Relaxed surfaces of Sc4As3S (Cmmm)

Miller indices refer to the conventional cell with roughly a = 7.7 Å, b = 10.8 Å, c = 3.8 Å. A slab's termination, or an adsorbate's site, needn't be the most stable one. Unless it was free, the lattice is the bulk crystal's, which may come from another functional.

A (201) slab with AsSSc4 beyond the crystal's formula (As22S8Sc32), relaxed in r2SCAN:
62
Lattice="7.6538 0 0 -0.017 15.3077 0 0 0 23.0277" pbc="T T F"
As 2.844 8.605 7.225
As 2.856 0.951 7.293
As 6.701 0.954 7.34
As 6.7 4.871 7.258
As 6.685 12.382 7.255
S 2.851 4.799 7.496
S 2.836 12.453 7.491
Sc 0.936 2.862 7.596
Sc 4.795 2.859 7.588
Sc 4.685 6.62 7.63
Sc 1.021 10.602 7.625
Sc 4.665 10.62 7.61
Sc 0.914 14.379 7.645
Sc 4.78 14.374 7.592
Sc 1.027 6.628 7.701
Sc 2.869 0.962 10.126
Sc 6.692 0.965 10.15
Sc 6.692 4.797 10.123
Sc 2.855 8.608 10.119
Sc 6.679 12.428 10.124
As 0.948 2.873 10.199
As 4.785 2.871 10.175
Sc 2.868 4.787 10.186
S 0.951 6.699 10.221
As 4.779 6.706 10.208
Sc 6.694 8.601 10.188
As 0.939 10.517 10.203
As 4.777 10.512 10.173
Sc 2.857 12.432 10.184
S 0.934 14.354 10.187
As 4.771 14.353 10.194
As 2.866 0.954 12.833
S 6.703 0.954 12.841
Sc 4.78 2.876 12.844
As 6.698 4.791 12.825
Sc 0.943 6.706 12.84
As 2.858 8.601 12.82
S 6.686 8.609 12.807
Sc 4.769 10.52 12.842
As 6.689 12.435 12.829
Sc 0.958 2.879 12.904
As 2.86 4.795 12.855
Sc 4.782 6.7 12.909
Sc 0.945 10.511 12.905
As 2.852 12.436 12.852
Sc 0.944 14.343 12.878
Sc 4.768 14.345 12.901
Sc 6.61 8.679 15.326
Sc 2.857 0.934 15.436
Sc 6.723 0.929 15.383
Sc 2.972 4.688 15.417
Sc 6.616 4.706 15.402
Sc 2.952 8.688 15.398
Sc 2.841 12.448 15.44
Sc 6.701 12.446 15.432
S 4.801 2.855 15.537
S 4.785 10.508 15.531
As 0.936 14.353 15.688
As 4.781 14.356 15.735
As 0.951 2.926 15.772
As 4.793 6.702 15.803
As 0.937 10.437 15.769

A (201) slab with S2 beyond the crystal's formula (As24S10Sc32), relaxed in r2SCAN:
66
Lattice="7.6538 0 0 -0.017 15.3077 0 0 0 28.4377" pbc="T T F"
S 6.682 13.74 8.403
As 2.882 0.947 9.966
As 6.688 4.763 10.01
As 2.879 8.533 10.01
As 2.88 12.394 10.013
As 2.877 4.773 10.059
As 6.697 12.199 10.058
Sc 0.906 14.335 10.137
Sc 4.826 14.348 10.145
S 6.685 8.574 10.22
S 6.685 1.092 10.277
Sc 0.969 2.876 10.301
Sc 4.765 2.884 10.349
Sc 0.944 6.654 10.306
Sc 4.799 6.66 10.323
Sc 1.04 10.414 10.307
Sc 4.697 10.421 10.377
Sc 2.874 0.941 12.798
Sc 6.693 4.781 12.845
Sc 2.861 12.438 12.823
Sc 6.685 12.46 12.847
As 0.95 14.343 12.816
As 4.77 14.346 12.824
Sc 6.705 0.953 12.853
As 0.967 2.873 12.904
S 4.776 2.874 12.898
Sc 2.871 4.785 12.855
As 0.954 6.689 12.906
As 4.78 6.692 12.932
Sc 2.864 8.6 12.885
Sc 6.696 8.605 12.899
As 0.95 10.521 12.9
S 4.77 10.517 12.92
As 2.874 0.952 15.505
As 6.7 0.956 15.532
S 2.878 4.771 15.54
As 6.687 4.772 15.534
S 2.867 12.436 15.518
As 6.687 12.431 15.538
Sc 0.941 14.348 15.539
Sc 0.961 2.864 15.593
Sc 4.784 2.86 15.582
Sc 0.95 6.692 15.585
Sc 4.78 6.704 15.64
As 2.868 8.607 15.614
As 6.688 8.61 15.622
Sc 0.952 10.493 15.59
Sc 4.777 10.515 15.615
Sc 4.774 14.353 15.553
Sc 2.856 0.985 18.114
Sc 6.711 0.991 18.132
Sc 2.889 4.761 18.089
Sc 6.686 4.769 18.137
Sc 2.94 12.531 18.061
Sc 6.597 12.539 18.131
S 0.97 6.553 18.161
S 0.952 14.379 18.218
Sc 2.811 8.604 18.293
Sc 6.731 8.617 18.301
As 0.966 2.882 18.427
As 4.777 2.872 18.379
As 4.757 10.558 18.425
As 0.94 10.754 18.38
As 4.758 14.42 18.428
As 4.772 6.698 18.471
S 0.955 9.212 20.035
